Relaxed structures from a DFT study of O3 adsorbed on a free monolayer of MoS2

They can include metastable forms and reference structures, such as a clean host or a free molecule. Learned potentials proposed many of the starting structures, and made any amorphous part.

A slab (Mo16O3S32), relaxed in r2SCAN+rVV10 with the first atom held:
51
Lattice="12.6927 0 0 -6.3464 10.9922 0 0 0 20" pbc="T T F"
S 1.587 0.916 5
S 4.762 0.915 5.005
S 7.933 0.915 5.007
S 11.104 0.915 5.005
S 0 3.667 5.004
S 3.173 3.666 5.005
S 6.347 3.664 5.008
S 9.52 3.664 5.008
S -1.586 6.412 5.008
S 1.586 6.412 5.008
S 4.759 6.412 5.007
S 7.934 6.412 5.008
S -3.171 9.158 5.004
S 0 9.159 5.008
S 3.172 9.159 5.008
S 6.344 9.158 5.005
Mo -0.002 1.834 6.557
Mo 3.174 1.833 6.558
Mo 6.347 1.831 6.562
Mo 9.52 1.831 6.562
Mo -1.586 4.58 6.563
Mo 1.586 4.579 6.562
Mo 4.759 4.581 6.562
Mo 7.933 4.58 6.563
Mo -3.173 7.329 6.563
Mo 0 7.328 6.564
Mo 3.173 7.328 6.563
Mo 6.346 7.328 6.562
Mo -4.759 10.073 6.557
Mo -1.587 10.076 6.562
Mo 1.586 10.076 6.563
Mo 4.76 10.076 6.561
S 1.584 0.914 8.095
S 4.76 0.916 8.117
S 7.933 0.916 8.118
S 11.107 0.916 8.116
S 0.001 3.66 8.117
S 3.173 3.664 8.117
S 6.346 3.664 8.117
S 9.52 3.663 8.118
S -1.586 6.412 8.119
S 1.587 6.411 8.119
S 4.76 6.412 8.118
S 7.933 6.413 8.118
S -3.176 9.163 8.117
S -0.001 9.161 8.119
S 3.174 9.16 8.118
S 6.347 9.161 8.116
O 2.544 0.214 10.839
O 1.466 2.087 10.837
O 2.547 1.463 11.053

A slab (Mo16O3S32), relaxed in r2SCAN+rVV10 with the first atom held:
51
Lattice="12.6927 0 0 -6.3464 10.9922 0 0 0 20" pbc="T T F"
S 1.587 0.916 5
S 4.76 0.913 5.003
S 7.933 0.913 5.003
S 11.106 0.916 5
S 0 3.663 5.003
S 3.173 3.662 5.002
S 6.346 3.661 5.003
S 9.52 3.662 5.002
S -1.586 6.41 5.003
S 1.586 6.41 5.003
S 4.758 6.408 5
S 7.935 6.408 5
S -3.171 9.157 5
S 0 9.157 5.003
S 3.171 9.157 5
S 6.346 9.157 4.995
Mo 0 1.83 6.557
Mo 3.173 1.83 6.557
Mo 6.347 1.829 6.558
Mo 9.52 1.83 6.557
Mo -1.587 4.578 6.558
Mo 1.587 4.578 6.558
Mo 4.759 4.577 6.557
Mo 7.934 4.577 6.557
Mo -3.174 7.326 6.557
Mo 0 7.325 6.559
Mo 3.174 7.326 6.557
Mo 6.346 7.324 6.553
Mo -4.757 10.074 6.553
Mo -1.587 10.073 6.558
Mo 1.587 10.073 6.558
Mo 4.757 10.074 6.553
S 1.586 0.913 8.112
S 4.759 0.913 8.113
S 7.934 0.913 8.113
S 11.107 0.913 8.112
S 0 3.661 8.113
S 3.173 3.661 8.113
S 6.347 3.662 8.113
S 9.52 3.661 8.113
S -1.587 6.41 8.114
S 1.587 6.41 8.114
S 4.76 6.409 8.111
S 7.933 6.409 8.112
S -3.177 9.158 8.112
S 0 9.158 8.114
S 3.177 9.158 8.112
S 6.346 9.161 8.091
O 5.266 8.653 10.832
O 7.427 8.655 10.834
O 6.347 8.026 11.042

A slab (Mo16O3S32), relaxed in r2SCAN+rVV10 with the first atom held:
51
Lattice="12.6927 0 0 -6.3464 10.9922 0 0 0 20" pbc="T T F"
S 1.587 0.916 5
S 4.78 0.907 4.981
S 7.935 0.913 4.999
S 11.088 0.907 4.984
S -0.001 3.684 4.984
S 3.176 3.686 4.982
S 6.348 3.664 4.998
S 9.521 3.663 4.999
S -1.583 6.412 4.999
S 1.587 6.416 5.001
S 4.758 6.413 4.999
S 7.933 6.411 4.998
S -3.155 9.147 4.981
S 6.329 9.147 4.982
S 0.005 9.158 5.001
S 3.17 9.158 5.001
Mo -0.028 1.848 6.53
Mo 3.204 1.849 6.527
Mo -3.168 7.328 6.55
Mo -4.759 10.042 6.526
Mo -1.586 10.076 6.549
Mo 6.349 1.828 6.551
Mo 9.52 1.827 6.553
Mo -1.582 4.582 6.553
Mo 1.588 4.58 6.55
Mo 4.758 4.582 6.551
Mo 7.934 4.58 6.553
Mo 0 7.328 6.558
Mo 3.174 7.328 6.558
Mo 6.344 7.329 6.551
Mo 1.587 10.076 6.558
Mo 4.761 10.075 6.55
S 1.591 0.914 7.995
S 4.756 0.918 8.102
S 7.933 0.917 8.112
S 11.111 0.917 8.107
S 0.002 3.66 8.106
S 3.174 3.659 8.105
S 6.347 3.663 8.107
S 9.521 3.663 8.108
S -1.587 6.412 8.111
S 1.587 6.409 8.112
S 4.762 6.411 8.111
S 7.934 6.412 8.106
S -3.176 9.16 8.102
S -0.003 9.162 8.112
S 3.176 9.161 8.112
S 6.352 9.162 8.105
O 1.6 0.913 9.468
O -1.976 10.371 10.869
O -3.008 10.348 11.499

A slab (Mo16O3S32), relaxed in r2SCAN+rVV10 with the first atom held:
51
Lattice="12.6927 0 0 -6.3464 10.9922 0 0 0 20" pbc="T T F"
S 1.587 0.916 5
S 4.779 0.907 4.983
S 7.933 0.914 4.998
S 11.086 0.907 4.979
S -0.002 3.686 4.98
S 3.176 3.684 4.981
S 6.347 3.664 4.998
S 9.52 3.664 4.998
S -1.585 6.413 4.999
S 1.587 6.417 4.999
S 4.759 6.413 4.998
S 7.934 6.412 4.999
S -3.156 9.148 4.983
S 6.331 9.147 4.981
S 0.003 9.158 5
S 3.169 9.158 4.998
Mo -0.03 1.849 6.526
Mo 3.202 1.849 6.528
Mo 1.587 4.581 6.547
Mo -4.76 10.043 6.529
Mo 4.76 10.075 6.546
Mo 6.348 1.828 6.552
Mo 9.519 1.828 6.55
Mo -1.583 4.582 6.552
Mo 4.758 4.583 6.551
Mo 7.934 4.58 6.553
Mo -3.169 7.329 6.552
Mo 0 7.328 6.557
Mo 3.174 7.328 6.555
Mo 6.343 7.329 6.551
Mo -1.586 10.076 6.55
Mo 1.587 10.076 6.556
S 1.584 0.918 7.995
S 4.756 0.918 8.105
S 7.934 0.916 8.111
S 11.109 0.916 8.101
S 0.002 3.66 8.102
S 3.173 3.661 8.104
S 6.346 3.664 8.107
S 9.521 3.662 8.107
S -1.586 6.411 8.111
S 1.588 6.409 8.109
S 4.761 6.412 8.11
S 7.933 6.412 8.107
S -3.177 9.163 8.106
S -0.002 9.162 8.111
S 3.177 9.162 8.109
S 6.349 9.163 8.104
O 1.576 0.925 9.468
O -1.225 2.629 10.868
O -0.7 1.725 11.475

A slab (Mo16O3S32, net moment 2 μB), relaxed in r2SCAN+rVV10 with the first atom held:
51
Lattice="12.6927 0 0 -6.3464 10.9922 0 0 0 20" pbc="T T F"
S 1.587 0.916 5
S 4.781 0.906 4.982
S 7.935 0.913 5
S 11.089 0.907 4.985
S -0.001 3.684 4.985
S 3.176 3.686 4.983
S 6.348 3.664 4.999
S 9.521 3.663 5
S -1.583 6.412 5
S 1.587 6.416 5.002
S 4.758 6.413 5
S 7.934 6.411 4.998
S -3.154 9.147 4.981
S 6.329 9.147 4.982
S 0.005 9.158 5.002
S 3.17 9.158 5.002
Mo -0.027 1.848 6.531
Mo 3.204 1.848 6.527
Mo -4.759 10.042 6.527
Mo 6.348 1.828 6.552
Mo 9.52 1.827 6.554
Mo -1.582 4.582 6.553
Mo 1.588 4.58 6.551
Mo 4.758 4.582 6.552
Mo 7.934 4.579 6.553
Mo -3.168 7.328 6.551
Mo 0.001 7.328 6.559
Mo 3.175 7.327 6.558
Mo 6.344 7.329 6.552
Mo -1.585 10.076 6.55
Mo 1.587 10.076 6.559
Mo 4.761 10.075 6.551
S 1.591 0.914 7.996
S 4.757 0.919 8.104
S 7.933 0.916 8.112
S 11.111 0.917 8.107
S 0.002 3.659 8.107
S 3.174 3.659 8.105
S 6.347 3.663 8.107
S 9.521 3.663 8.108
S -1.587 6.412 8.112
S 1.588 6.409 8.112
S 4.762 6.411 8.112
S 7.934 6.412 8.107
S -3.177 9.161 8.102
S -0.003 9.162 8.113
S 3.177 9.161 8.112
S 6.352 9.162 8.105
O 1.599 0.91 9.469
O -1.942 10.285 11.079
O -3.028 10.079 11.561
